Relaxed point defects in Te2MoSGa (R3m)

Each is one defect in a periodic cell, named by the atoms that it adds and removes. Nearby atoms may have rearranged, and its site needn't be the most stable one. Unless it was free, the lattice is the bulk crystal's, which may come from another functional.

One interstitial S atom (Ga18Mo18S19Te36, charge +2), loosely relaxed in r2SCAN+rVV10:
91
Lattice="-5.3335 -9.238 0 5.3335 -9.238 0 1.7778 1.0264 22.0811" pbc="T T T"
Te 1.769 -15.398 0.059
Te -0.007 -12.325 0.062
Te 3.55 -12.322 0.055
Te -1.783 -9.246 0.057
Te 1.772 -9.242 0.056
Te 5.327 -9.243 0.055
Te -0.004 -6.161 0.06
Te 3.549 -6.162 0.061
Te 1.774 -3.086 0.062
Mo 1.772 -11.289 1.85
Mo -3.564 -8.211 1.845
Mo -0.005 -8.211 1.847
Mo -1.785 -5.126 1.85
Mo -0.008 -2.051 1.849
Mo -0.009 -14.37 1.855
Mo -1.784 -11.29 1.853
Mo 3.549 -8.208 1.851
Mo 1.774 -5.133 1.856
Te 1.774 -15.402 3.628
Te -0.001 -12.32 3.636
Te 3.551 -12.318 3.634
Te -1.782 -9.241 3.626
Te 1.774 -9.243 3.632
Te 5.329 -9.243 3.633
Te -0.005 -6.164 3.629
Te 3.551 -6.171 3.639
Te 1.767 -3.082 3.637
Te -3.491 -8.176 7.025
Te -0.067 -8.173 7.027
Te -1.776 -5.187 7
Te 0.021 -14.377 7.113
Te -1.773 -11.273 7.068
Te 1.649 -11.327 7.089
Te 3.551 -8.095 7.076
Te 1.761 -5.141 7.098
Te 0.135 -2.098 7.09
Mo 1.847 -15.414 8.896
Mo 3.559 -12.559 8.885
Mo -0.057 -12.335 8.901
S 3.561 -10.284 8.861
Mo -1.778 -9.215 8.896
Mo 1.589 -9.12 8.895
Mo 5.528 -9.119 8.89
Mo -0.053 -6.167 8.895
Mo 3.556 -6.124 8.899
Mo 1.854 -3.107 8.898
Te 0.027 -14.377 10.685
Te -1.772 -11.266 10.719
Te 1.688 -11.321 10.697
Te 3.558 -8.121 10.708
Te 1.763 -5.14 10.693
Te 0.103 -2.089 10.69
Te -3.494 -8.178 10.766
Te -0.057 -8.174 10.762
Te -1.772 -5.173 10.785
S 1.785 -15.396 14.082
S 0.008 -12.314 14.067
S 3.561 -12.313 14.073
S -1.773 -9.235 14.084
S 1.783 -9.236 14.073
S 5.337 -9.236 14.072
S 0.004 -6.158 14.082
S 3.56 -6.161 14.066
S 1.779 -3.076 14.067
Ga 0.004 -14.369 15.163
Ga -1.772 -11.293 15.165
Ga 1.784 -11.289 15.17
Ga -3.553 -8.213 15.176
Ga 0.009 -8.212 15.177
Ga 3.561 -8.212 15.17
Ga -1.771 -5.128 15.175
Ga 1.786 -5.13 15.164
Ga 0.006 -2.051 15.171
Ga -0.004 -14.373 17.602
Ga -1.781 -11.296 17.604
Ga 1.775 -11.294 17.609
Ga -3.56 -8.216 17.612
Ga -0.002 -8.216 17.614
Ga 3.553 -8.216 17.609
Ga -1.781 -5.134 17.612
Ga 1.775 -5.135 17.604
Ga -0.003 -2.056 17.61
S 1.772 -15.397 18.687
S -0.004 -12.32 18.685
S 3.553 -12.318 18.69
S -1.781 -9.243 18.689
S 1.776 -9.241 18.691
S 5.329 -9.24 18.691
S -0.001 -6.159 18.689
S 3.553 -6.159 18.684
S 1.776 -3.082 18.686

One interstitial S atom (Ga18Mo18S19Te36, charge -2), loosely relaxed in r2SCAN+rVV10:
91
Lattice="-5.3335 -9.238 0 5.3335 -9.238 0 1.7778 1.0264 22.0811" pbc="T T T"
Te -1.751 -15.4 0.025
Te -3.537 -12.324 0.008
Te 0.02 -12.342 0.031
Te -5.296 -9.228 0.036
Te -1.773 -9.231 0.035
Te -3.536 -6.168 0.03
Te 0.007 -6.168 0.027
Te -1.762 -3.115 0.036
Te 1.799 -9.248 0.055
Mo 0.018 -14.376 1.829
Mo -1.761 -11.291 1.811
Mo 1.795 -11.306 1.824
Mo -3.538 -8.206 1.841
Mo 0.011 -8.212 1.827
Mo 3.581 -8.209 1.824
Mo -1.763 -5.145 1.836
Mo 1.791 -5.135 1.812
Mo 0.014 -2.053 1.808
Te 1.791 -15.403 3.631
Te 0.011 -12.324 3.611
Te 3.578 -12.326 3.613
Te -1.759 -9.253 3.617
Te 5.349 -9.252 3.617
Te 1.798 -9.249 3.608
Te 0.022 -6.168 3.618
Te 3.567 -6.166 3.613
Te 1.796 -3.085 3.598
Te 0.01 -14.365 7.161
Te -1.765 -11.285 7.162
Te 1.792 -11.281 7.16
Te -3.544 -8.207 7.163
Te 0.014 -8.207 7.162
Te 3.57 -8.208 7.169
Te -1.766 -5.125 7.154
Te 1.791 -5.127 7.163
Te 0.015 -2.045 7.165
Mo 1.795 -15.392 8.945
Mo 0.019 -12.316 8.947
Mo 3.569 -12.318 8.944
Mo -1.763 -9.236 8.949
Mo 0.009 -6.156 8.948
Mo 1.794 -9.236 8.957
Mo 5.352 -9.237 8.96
Mo 3.572 -6.159 8.954
Mo 1.796 -3.079 8.952
Te 0.019 -14.361 10.747
Te -1.753 -11.282 10.743
Te 1.797 -11.286 10.747
Te -3.533 -8.195 10.745
Te 0.012 -8.198 10.744
Te -1.765 -5.12 10.747
Te 1.789 -5.128 10.742
Te 0.012 -2.053 10.74
Te 3.575 -8.202 10.753
S 5.478 -9.318 13.739
S 1.691 -9.183 13.929
S 1.841 -3.015 13.881
S -1.809 -9.267 14.004
S 3.523 -6.109 13.978
S 1.757 -15.424 14.106
S 0.078 -12.33 14.127
S 3.582 -12.252 14.148
S -0.044 -6.118 14.094
Ga 1.79 -4.982 15.044
Ga -0.07 -14.431 15.134
Ga -1.765 -11.304 15.098
Ga 1.822 -11.11 15.145
Ga -3.674 -8.333 15.072
Ga -0.071 -8.248 15.096
Ga -1.822 -5.098 15.144
Ga 0.13 -1.921 15.058
Ga 2.529 -7.596 15.611
S 4.115 -8.943 16.381
Ga 1.853 -5.335 17.442
Ga 0.076 -8.256 17.526
Ga 0.006 -14.476 17.572
Ga -1.758 -11.371 17.561
Ga 1.831 -11.224 17.569
Ga -3.545 -8.344 17.563
Ga -1.773 -5.144 17.551
Ga 0.193 -2.073 17.554
Ga 3.711 -8.422 18.47
S 1.814 -15.472 18.632
S 0.072 -12.386 18.597
S 3.638 -12.294 18.578
S 0.017 -6.188 18.589
S -1.716 -9.323 18.663
S 1.887 -3.232 18.68
S 3.594 -6.149 18.838
S 1.646 -9.325 18.948
S 5.686 -9.449 19.107

One interstitial S atom (Ga18Mo18S19Te36, charge +1, atomic moments summing to 0.7 μB), loosely relaxed in r2SCAN+rVV10:
91
Lattice="-5.3335 -9.238 0 5.3335 -9.238 0 1.7778 1.0264 22.0811" pbc="T T T"
Te 1.771 -15.401 0.043
Te -0.005 -12.322 0.046
Te 3.549 -12.32 0.043
Te -1.784 -9.244 0.043
Te 1.773 -9.243 0.045
Te 5.325 -9.243 0.045
Te -0.006 -6.163 0.045
Te 3.549 -6.162 0.046
Te 1.771 -3.083 0.045
Mo -0.007 -14.368 1.833
Mo -1.784 -11.291 1.832
Mo 1.772 -11.288 1.835
Mo -3.563 -8.211 1.831
Mo -0.006 -8.211 1.832
Mo 3.549 -8.209 1.836
Mo -1.785 -5.128 1.832
Mo 1.772 -5.13 1.833
Mo -0.007 -2.051 1.835
Te 1.773 -15.401 3.617
Te -0.006 -12.323 3.623
Te 3.551 -12.319 3.624
Te -1.783 -9.244 3.617
Te 1.773 -9.241 3.623
Te 5.33 -9.241 3.624
Te -0.004 -6.162 3.617
Te 3.552 -6.16 3.624
Te 1.775 -3.083 3.623
Te -3.495 -8.175 7.032
Te -0.063 -8.174 7.033
Te -1.775 -5.183 7.012
Te 0.018 -14.375 7.123
Te 1.642 -11.352 7.084
Te -1.777 -11.275 7.091
Te 3.554 -8.065 7.073
Te 1.763 -5.137 7.112
Te 0.141 -2.119 7.082
Mo 1.846 -15.416 8.903
Mo 3.558 -12.557 8.896
Mo -0.053 -12.336 8.913
S 3.562 -10.28 8.854
Mo -1.778 -9.208 8.903
Mo 1.59 -9.123 8.895
Mo 5.529 -9.122 8.893
Mo -0.055 -6.171 8.902
Mo 3.556 -6.121 8.91
Mo 1.844 -3.105 8.91
Te 0.026 -14.379 10.69
Te -1.774 -11.266 10.718
Te 1.679 -11.334 10.722
Te 3.559 -8.103 10.725
Te 1.763 -5.139 10.696
Te 0.109 -2.099 10.716
Te -3.499 -8.181 10.77
Te -0.053 -8.177 10.767
Te -1.773 -5.176 10.789
S 1.783 -15.395 14.09
S 0.004 -12.316 14.081
S 3.561 -12.314 14.079
S -1.772 -9.237 14.092
S 1.783 -9.236 14.078
S 5.338 -9.236 14.077
S 0.007 -6.156 14.09
S 3.561 -6.155 14.08
S 1.784 -3.078 14.081
Ga 0.004 -14.368 15.175
Ga -1.772 -11.293 15.177
Ga 1.784 -11.29 15.17
Ga -3.553 -8.213 15.177
Ga 0.009 -8.212 15.178
Ga 3.562 -8.21 15.169
Ga -1.771 -5.128 15.177
Ga 1.787 -5.13 15.176
Ga 0.006 -2.052 15.17
Ga -0.003 -14.373 17.611
Ga -1.78 -11.295 17.612
Ga 1.775 -11.294 17.607
Ga -3.559 -8.215 17.612
Ga -0.002 -8.215 17.612
Ga 3.553 -8.215 17.606
Ga -1.78 -5.135 17.612
Ga 1.776 -5.135 17.611
Ga -0.002 -2.056 17.607
S 1.775 -15.398 18.693
S -0.001 -12.319 18.693
S 3.553 -12.317 18.691
S -1.781 -9.24 18.693
S 1.777 -9.241 18.691
S 5.33 -9.24 18.691
S -0.002 -6.16 18.693
S 3.553 -6.162 18.692
S 1.774 -3.081 18.693

One interstitial S atom (Ga18Mo18S19Te36, charge -1, atomic moments summing to 0.6 μB), loosely relaxed in r2SCAN+rVV10:
91
Lattice="-5.3335 -9.238 0 5.3335 -9.238 0 1.7778 1.0264 22.0811" pbc="T T T"
Te -1.754 -15.402 0.05
Te -3.542 -12.326 0.031
Te 0.015 -12.342 0.052
Te -5.3 -9.231 0.06
Te -1.779 -9.234 0.055
Te 1.793 -9.248 0.077
Te -3.541 -6.169 0.05
Te 0.002 -6.169 0.05
Te -1.768 -3.113 0.056
Mo 0.013 -14.377 1.845
Mo -1.766 -11.292 1.828
Mo 1.789 -11.306 1.838
Mo 0.004 -8.213 1.841
Mo 3.575 -8.211 1.84
Mo -1.769 -5.142 1.849
Mo 1.787 -5.136 1.827
Mo 0.009 -2.055 1.825
Mo -3.543 -8.208 1.854
Te 1.787 -15.404 3.642
Te 0.007 -12.326 3.629
Te 3.57 -12.325 3.628
Te -1.765 -9.252 3.632
Te 1.79 -9.25 3.623
Te 5.344 -9.252 3.629
Te 0.016 -6.169 3.63
Te 3.562 -6.166 3.628
Te 1.787 -3.088 3.614
Te 0.01 -14.363 7.132
Te -1.766 -11.283 7.131
Te 1.79 -11.281 7.131
Te -3.545 -8.207 7.132
Te 0.014 -8.206 7.131
Te 3.571 -8.207 7.139
Te -1.766 -5.124 7.121
Te 1.793 -5.124 7.134
Te 0.016 -2.044 7.135
Mo 1.796 -15.392 8.913
Mo 0.012 -12.314 8.917
Mo 3.57 -12.319 8.912
Mo -1.765 -9.237 8.918
Mo 1.792 -9.237 8.926
Mo 5.353 -9.239 8.929
Mo 0.008 -6.154 8.913
Mo 3.57 -6.159 8.924
Mo 1.795 -3.076 8.92
Te 0.02 -14.361 10.707
Te -1.763 -11.283 10.718
Te 1.794 -11.293 10.708
Te -3.535 -8.195 10.713
Te 0.004 -8.196 10.704
Te 3.571 -8.205 10.714
Te -1.768 -5.122 10.713
Te 1.782 -5.125 10.703
Te 0.01 -2.057 10.71
S 1.638 -9.296 13.816
S 5.516 -9.341 13.766
S 3.573 -6.036 13.863
S 1.823 -3.104 14.035
S 1.781 -15.433 14.115
S 0.068 -12.346 14.134
S -1.774 -9.264 14.088
S -0.032 -6.142 14.082
S 3.594 -12.27 14.167
Ga -0.026 -14.436 15.147
Ga -1.758 -11.322 15.141
Ga -3.66 -8.329 15.109
Ga -0.003 -8.237 15.128
Ga 2.773 -7.779 15.102
Ga 1.8 -5.132 15.123
Ga 0.11 -1.922 15.105
Ga 1.814 -11.178 15.16
Ga -1.797 -5.117 15.164
S 4.108 -8.853 16.421
Ga 0.002 -14.462 17.587
Ga -1.742 -11.348 17.581
Ga 1.822 -11.217 17.593
Ga -3.562 -8.314 17.585
Ga 0.071 -8.254 17.578
Ga 1.836 -5.205 17.564
Ga -1.766 -5.141 17.575
Ga 0.14 -2.022 17.584
Ga 3.655 -8.351 18.515
S 0.068 -12.377 18.62
S 3.62 -12.289 18.603
S 0.022 -6.181 18.636
S 1.807 -15.451 18.65
S -1.72 -9.292 18.667
S 1.858 -3.166 18.702
S 3.578 -6.097 18.865
S 1.637 -9.322 18.972
S 5.635 -9.401 19.103

Ga in place of one Mo atom (Ga19Mo17S18Te36, charge +1), loosely relaxed in r2SCAN+rVV10:
90
Lattice="-5.3335 -9.238 0 5.3335 -9.238 0 1.7778 1.0264 22.0811" pbc="T T T"
Te 1.771 -15.402 0.055
Te -0.007 -12.321 0.056
Te 3.549 -12.322 0.052
Te -1.786 -9.243 0.053
Te 1.773 -9.243 0.053
Te 5.326 -9.235 0.052
Te -0.006 -6.16 0.057
Te 3.549 -6.163 0.055
Te 1.774 -3.084 0.051
Mo -0.007 -14.37 1.842
Mo -1.787 -11.29 1.844
Mo 1.773 -11.29 1.843
Mo -3.564 -8.209 1.846
Mo -0.007 -8.214 1.839
Mo 3.549 -8.209 1.846
Mo -1.79 -5.128 1.846
Mo 1.775 -5.127 1.846
Mo -0.007 -2.048 1.836
Te 1.767 -15.401 3.635
Te -0.005 -12.325 3.631
Te 3.558 -12.315 3.632
Te -1.781 -9.245 3.624
Te 1.772 -9.245 3.624
Te 5.328 -9.248 3.635
Te -0.005 -6.164 3.618
Te 3.555 -6.162 3.634
Te 1.763 -3.076 3.634
Te -0.002 -8.184 7.001
Te -1.768 -5.19 7.017
Te 1.771 -5.191 7.03
Te -1.758 -11.303 7.068
Te 1.774 -11.302 7.073
Te -3.393 -8.252 7.091
Te 3.398 -8.254 7.09
Te 0.001 -14.384 7.163
Te 0.01 -2.019 7.403
Mo 1.9 -15.359 8.91
Mo 3.428 -12.477 8.874
Mo 0.008 -12.243 8.895
Mo -1.546 -9.272 8.9
Mo 1.555 -9.268 8.902
Ga 5.335 -8.169 8.944
Mo -0.004 -6.173 8.898
Mo 3.448 -6.131 8.912
Mo 1.928 -3.232 8.874
Te 0.01 -1.961 10.301
Te 0.006 -14.364 10.649
Te -1.764 -11.307 10.712
Te 1.788 -11.306 10.709
Te -3.354 -8.229 10.743
Te 0.003 -8.175 10.797
Te 3.363 -8.229 10.75
Te -1.745 -5.149 10.771
Te 1.756 -5.148 10.758
S 1.781 -15.394 14.096
S 0.004 -12.318 14.097
S 3.565 -12.312 14.095
S -1.769 -9.24 14.109
S 1.778 -9.24 14.11
S 5.338 -9.24 14.089
S 0.005 -6.159 14.112
S 3.562 -6.155 14.095
S 1.776 -3.073 14.092
Ga 0.005 -14.37 15.19
Ga -1.773 -11.296 15.192
Ga 1.781 -11.296 15.193
Ga -3.554 -8.211 15.185
Ga 0.005 -8.213 15.203
Ga 3.565 -8.21 15.184
Ga -1.776 -5.129 15.19
Ga 1.787 -5.128 15.189
Ga 0.005 -2.048 15.195
Ga -0.002 -14.373 17.625
Ga -1.78 -11.297 17.628
Ga 1.776 -11.296 17.628
Ga -3.558 -8.214 17.622
Ga -0.002 -8.215 17.634
Ga 3.554 -8.214 17.622
Ga -1.78 -5.134 17.626
Ga 1.777 -5.134 17.625
Ga -0.002 -2.055 17.63
S 1.776 -15.399 18.706
S -0.002 -12.32 18.711
S 3.554 -12.319 18.71
S -1.783 -9.241 18.708
S 1.779 -9.241 18.708
S 5.332 -9.237 18.707
S -0.002 -6.157 18.708
S 3.553 -6.161 18.706
S 1.776 -3.081 18.711

Ga in place of one Mo atom (Ga19Mo17S18Te36, charge -1, atomic moments summing to 1.6 μB), loosely relaxed in r2SCAN+rVV10:
90
Lattice="-5.3335 -9.238 0 5.3335 -9.238 0 1.7778 1.0264 22.0811" pbc="T T T"
Te 1.767 -15.397 0.059
Te -0.011 -12.319 0.062
Te 3.545 -12.318 0.06
Te -1.789 -9.241 0.058
Te 1.766 -9.241 0.058
Te 5.321 -9.238 0.06
Te -0.011 -6.159 0.063
Te 3.545 -6.159 0.058
Te 1.767 -3.079 0.06
Mo -0.011 -14.369 1.845
Mo -1.789 -11.287 1.846
Mo 1.767 -11.286 1.845
Mo -3.565 -8.207 1.844
Mo -0.012 -8.212 1.842
Mo 3.541 -8.206 1.845
Mo -1.794 -5.127 1.847
Mo 1.771 -5.127 1.846
Mo -0.011 -2.048 1.845
Te 1.765 -15.402 3.641
Te -0.009 -12.323 3.641
Te 3.546 -12.316 3.639
Te -1.788 -9.241 3.637
Te 1.767 -9.241 3.637
Te 5.324 -9.238 3.638
Te -0.009 -6.162 3.63
Te 3.55 -6.163 3.641
Te 1.768 -3.079 3.639
Te -1.784 -5.199 7.041
Te -1.757 -11.295 7.117
Te 1.77 -11.291 7.123
Te 3.466 -8.263 7.148
Te -0.003 -8.199 7.062
Te 1.78 -5.196 7.054
Te 0.006 -2.168 7.097
Te 0 -14.412 7.182
Te -3.47 -8.269 7.151
Mo 3.516 -12.44 8.847
Mo 1.837 -3.19 8.845
Mo 1.887 -15.364 8.942
Mo 0.005 -12.301 8.914
Mo -1.625 -9.232 8.93
Mo 1.632 -9.218 8.932
Mo -0.007 -6.163 8.909
Mo 3.456 -6.132 8.945
Ga 5.332 -8.339 9.066
Te 0.006 -1.839 10.322
Te 0.004 -14.381 10.687
Te -1.792 -11.309 10.684
Te 1.813 -11.305 10.679
Te 1.731 -5.087 10.742
Te -3.338 -8.169 10.829
Te 0 -8.165 10.787
Te 3.345 -8.164 10.836
Te -1.731 -5.091 10.752
S 1.787 -15.395 14.089
S 0.011 -12.321 14.087
S 3.57 -12.315 14.087
S -1.763 -9.246 14.099
S 1.784 -9.246 14.099
S 5.344 -9.241 14.081
S 0.011 -6.163 14.101
S 3.568 -6.156 14.088
S 1.785 -3.077 14.087
Ga 0.012 -14.37 15.175
Ga -1.766 -11.301 15.175
Ga 1.788 -11.301 15.176
Ga -3.546 -8.214 15.163
Ga 0.011 -8.217 15.183
Ga 3.569 -8.213 15.162
Ga -1.768 -5.131 15.17
Ga 1.792 -5.13 15.171
Ga 0.012 -2.051 15.174
Ga 0.002 -14.377 17.609
Ga -1.774 -11.302 17.61
Ga 1.78 -11.302 17.61
Ga -3.553 -8.219 17.599
Ga 0.002 -8.22 17.614
Ga 3.557 -8.218 17.599
Ga -1.776 -5.139 17.605
Ga 1.781 -5.139 17.606
Ga 0.002 -2.06 17.609
S 1.781 -15.404 18.695
S 0.003 -12.325 18.703
S 3.559 -12.324 18.699
S -1.779 -9.245 18.696
S 1.784 -9.245 18.696
S 5.335 -9.241 18.692
S 0.002 -6.162 18.696
S 3.557 -6.167 18.695
S 1.78 -3.086 18.699

Ga in place of one Mo atom (Ga19Mo17S18Te36, charge -3), loosely relaxed in r2SCAN+rVV10:
90
Lattice="-5.3335 -9.238 0 5.3335 -9.238 0 1.7778 1.0264 22.0811" pbc="T T T"
Te 1.767 -15.401 0.089
Te -0.01 -12.324 0.097
Te 3.552 -12.326 0.091
Te -1.789 -9.247 0.081
Te 1.767 -9.247 0.083
Te 5.322 -9.248 0.097
Te -0.01 -6.16 0.1
Te 3.547 -6.163 0.088
Te 1.765 -3.089 0.091
Mo -0.01 -14.377 1.878
Mo -1.794 -11.288 1.871
Mo 1.776 -11.29 1.871
Mo -3.555 -8.21 1.872
Mo -0.012 -8.224 1.869
Mo 3.533 -8.207 1.874
Mo -1.796 -5.127 1.882
Mo 1.779 -5.129 1.882
Mo -0.008 -2.065 1.886
Te 1.767 -15.408 3.679
Te -0.007 -12.321 3.672
Te 3.553 -12.319 3.691
Te -1.785 -9.242 3.675
Te 1.767 -9.243 3.675
Te 5.325 -9.24 3.669
Te -0.007 -6.169 3.669
Te 3.555 -6.167 3.681
Te 1.772 -3.082 3.693
Te 0.013 -2.245 6.92
Te -1.74 -11.293 7.131
Te 1.761 -11.28 7.141
Te -0.004 -8.194 7.113
Te -1.793 -5.197 7.066
Te 1.798 -5.198 7.085
Te 0.004 -14.43 7.196
Te -3.49 -8.291 7.215
Te 3.494 -8.285 7.206
Mo 3.529 -12.417 8.828
Mo 1.836 -3.164 8.83
Mo 0.007 -12.334 8.929
Mo -0.009 -6.153 8.921
Mo 1.875 -15.369 8.976
Mo -1.652 -9.232 8.951
Mo 1.662 -9.205 8.951
Mo 3.481 -6.147 8.979
Ga 5.337 -8.449 9.145
Te 0.011 -1.783 10.289
Te 0.007 -14.384 10.73
Te -1.79 -11.313 10.68
Te 1.816 -11.304 10.667
Te -1.727 -5.054 10.745
Te 1.736 -5.056 10.728
Te -0.001 -8.16 10.771
Te -3.32 -8.152 10.879
Te 3.332 -8.15 10.882
S 3.566 -12.31 14.049
S 5.339 -9.233 14.045
S 1.783 -15.392 14.058
S 0.007 -12.32 14.054
S -1.768 -9.241 14.06
S 1.778 -9.241 14.058
S 0.007 -6.155 14.066
S 3.563 -6.153 14.056
S 1.781 -3.069 14.051
Ga 0.006 -14.365 15.141
Ga -1.769 -11.295 15.139
Ga 1.784 -11.294 15.139
Ga -3.549 -8.214 15.132
Ga 0.006 -8.211 15.142
Ga 3.557 -8.213 15.131
Ga -1.774 -5.124 15.134
Ga 1.788 -5.124 15.136
Ga 0.005 -2.041 15.137
Ga -0.002 -14.371 17.574
Ga -1.778 -11.299 17.57
Ga 1.777 -11.297 17.57
Ga -3.554 -8.219 17.566
Ga -0.001 -8.213 17.571
Ga 3.549 -8.216 17.563
Ga -1.781 -5.132 17.568
Ga 1.778 -5.131 17.568
Ga -0.002 -2.05 17.568
S 1.779 -15.4 18.665
S 0.001 -12.321 18.672
S 3.557 -12.318 18.669
S -1.778 -9.243 18.665
S 1.777 -9.242 18.665
S 5.331 -9.234 18.666
S 0 -6.157 18.663
S 3.554 -6.161 18.666
S 1.776 -3.078 18.67

Ga in place of one Mo atom (Ga19Mo17S18Te36, charge -2, atomic moments summing to 0.9 μB), loosely relaxed in r2SCAN+rVV10:
90
Lattice="-5.3335 -9.238 0 5.3335 -9.238 0 1.7778 1.0264 22.0811" pbc="T T T"
Te 1.769 -15.406 0.079
Te -0.008 -12.328 0.087
Te 3.552 -12.328 0.081
Te 5.324 -9.252 0.09
Te -1.787 -9.248 0.074
Te 1.77 -9.249 0.075
Te -0.01 -6.164 0.089
Te 3.546 -6.168 0.079
Te 1.767 -3.089 0.082
Mo -0.01 -14.382 1.869
Mo -1.791 -11.29 1.864
Mo 1.775 -11.292 1.865
Mo -3.558 -8.213 1.867
Mo -0.01 -8.223 1.863
Mo 3.54 -8.211 1.868
Mo -1.795 -5.131 1.873
Mo 1.777 -5.132 1.872
Mo -0.008 -2.067 1.879
Te 1.767 -15.41 3.671
Te -0.006 -12.326 3.663
Te 3.549 -12.323 3.679
Te -1.785 -9.245 3.667
Te 1.77 -9.246 3.666
Te 5.327 -9.245 3.667
Te -0.007 -6.171 3.66
Te 3.553 -6.171 3.674
Te 1.777 -3.086 3.678
Te 0.008 -2.238 6.925
Te -1.758 -11.287 7.136
Te 1.784 -11.281 7.143
Te -0.003 -8.2 7.079
Te -1.79 -5.207 7.073
Te 1.794 -5.204 7.083
Te 0.002 -14.42 7.204
Te -3.495 -8.283 7.206
Te 3.498 -8.276 7.2
Mo 3.557 -12.421 8.83
Mo 1.805 -3.168 8.828
Mo 0.009 -12.305 8.926
Mo -0.006 -6.175 8.924
Mo 1.875 -15.365 8.975
Mo -1.615 -9.22 8.956
Mo 1.625 -9.201 8.956
Mo 3.474 -6.135 8.978
Ga 5.334 -8.435 9.14
Te 0.011 -1.792 10.328
Te 0.006 -14.372 10.714
Te -1.808 -11.309 10.676
Te 1.838 -11.304 10.668
Te -1.723 -5.064 10.741
Te 1.732 -5.062 10.732
Te 0.001 -8.163 10.815
Te -3.326 -8.145 10.882
Te 3.334 -8.14 10.886
S 1.782 -15.39 14.063
S 0.006 -12.317 14.058
S 3.565 -12.31 14.056
S -1.769 -9.24 14.069
S 1.78 -9.24 14.069
S 5.339 -9.235 14.053
S 0.007 -6.155 14.072
S 3.563 -6.151 14.062
S 1.781 -3.072 14.056
Ga 0.007 -14.363 15.146
Ga -1.769 -11.295 15.143
Ga 1.782 -11.295 15.143
Ga -3.55 -8.209 15.136
Ga 0.006 -8.211 15.147
Ga 3.563 -8.209 15.136
Ga -1.774 -5.125 15.14
Ga 1.788 -5.124 15.141
Ga 0.007 -2.046 15.138
Ga -0.002 -14.37 17.579
Ga -1.778 -11.297 17.576
Ga 1.774 -11.297 17.576
Ga -3.556 -8.213 17.572
Ga -0.002 -8.214 17.579
Ga 3.551 -8.212 17.572
Ga -1.782 -5.133 17.575
Ga 1.778 -5.133 17.575
Ga -0.002 -2.053 17.574
S 1.777 -15.398 18.669
S -0.002 -12.318 18.675
S 3.555 -12.317 18.669
S -1.781 -9.241 18.667
S 1.778 -9.24 18.668
S 5.331 -9.236 18.665
S -0.001 -6.157 18.667
S 3.553 -6.16 18.67
S 1.775 -3.079 18.669

Ga in place of one Te atom (Ga19Mo18S18Te35, charge +1), loosely relaxed in r2SCAN+rVV10:
90
Lattice="-5.3335 -9.238 0 5.3335 -9.238 0 1.7778 1.0264 22.0811" pbc="T T T"
Te -1.761 -9.255 0.018
Te 1.736 -9.252 0.044
Te 0.004 -12.33 0.135
Te 5.319 -9.231 0.116
Te -3.552 -6.209 0.117
Te -0.016 -6.163 0.13
Te 3.537 -6.16 0.075
Te -1.747 -3.064 0.125
Te 1.784 -3.102 0.055
Mo -0.025 -14.429 1.898
Mo -1.845 -11.228 1.874
Mo 1.787 -11.22 1.894
Mo -3.464 -8.356 1.875
Mo -0.029 -8.259 1.888
Mo 3.446 -8.204 1.872
Mo -1.802 -5.128 1.904
Mo 1.791 -5.109 1.9
Mo 0.136 -2.023 1.863
Ga 5.241 -9.118 3.415
Te -0.009 -12.323 3.634
Te 3.606 -12.248 3.637
Te 1.766 -15.481 3.664
Te -1.769 -9.284 3.749
Te 1.755 -9.241 3.723
Te -0.009 -6.171 3.668
Te 3.539 -6.188 3.698
Te 1.797 -3.056 3.706
Te 0.002 -14.368 7.073
Te -1.778 -11.288 7.082
Te 1.782 -11.289 7.073
Te -3.57 -8.22 7.078
Te -0.003 -8.208 7.088
Te 3.577 -8.219 7.073
Te -1.776 -5.125 7.072
Te 1.776 -5.125 7.078
Te 0.003 -2.029 7.078
Mo 1.785 -15.4 8.856
Mo 0.008 -12.319 8.859
Mo 3.564 -12.316 8.858
Mo -1.781 -9.242 8.866
Mo 1.79 -9.242 8.859
Mo 5.34 -9.237 8.883
Mo 0.003 -6.155 8.864
Mo 3.56 -6.163 8.856
Mo 1.779 -3.077 8.862
Te 0.007 -14.366 10.649
Te -1.77 -11.287 10.656
Te 1.785 -11.284 10.655
Te -3.546 -8.199 10.665
Te 0.007 -8.206 10.653
Te 3.556 -8.2 10.661
Te -1.774 -5.123 10.655
Te 1.785 -5.125 10.654
Te 0.005 -2.052 10.664
S 1.781 -15.393 14.104
S 0.004 -12.315 14.102
S 3.56 -12.315 14.103
S -1.775 -9.236 14.101
S 1.782 -9.236 14.103
S 5.337 -9.236 14.101
S 0.003 -6.155 14.102
S 3.559 -6.155 14.103
S 1.781 -3.076 14.104
Ga 0.004 -14.368 15.19
Ga -1.773 -11.289 15.189
Ga 1.782 -11.29 15.19
Ga -3.552 -8.21 15.188
Ga 0.004 -8.21 15.187
Ga 3.56 -8.21 15.188
Ga -1.773 -5.13 15.191
Ga 1.782 -5.131 15.189
Ga 0.004 -2.051 15.191
Ga -0.003 -14.372 17.629
Ga -1.781 -11.294 17.627
Ga 1.777 -11.297 17.627
Ga -3.56 -8.213 17.626
Ga -0.004 -8.213 17.624
Ga 3.554 -8.213 17.626
Ga -1.781 -5.133 17.63
Ga 1.775 -5.135 17.627
Ga -0.005 -2.055 17.63
S 1.774 -15.398 18.718
S -0.003 -12.317 18.717
S 3.553 -12.318 18.722
S -1.782 -9.238 18.715
S 1.774 -9.24 18.71
S 5.331 -9.237 18.718
S -0.003 -6.16 18.716
S 3.552 -6.159 18.716
S 1.775 -3.08 18.716
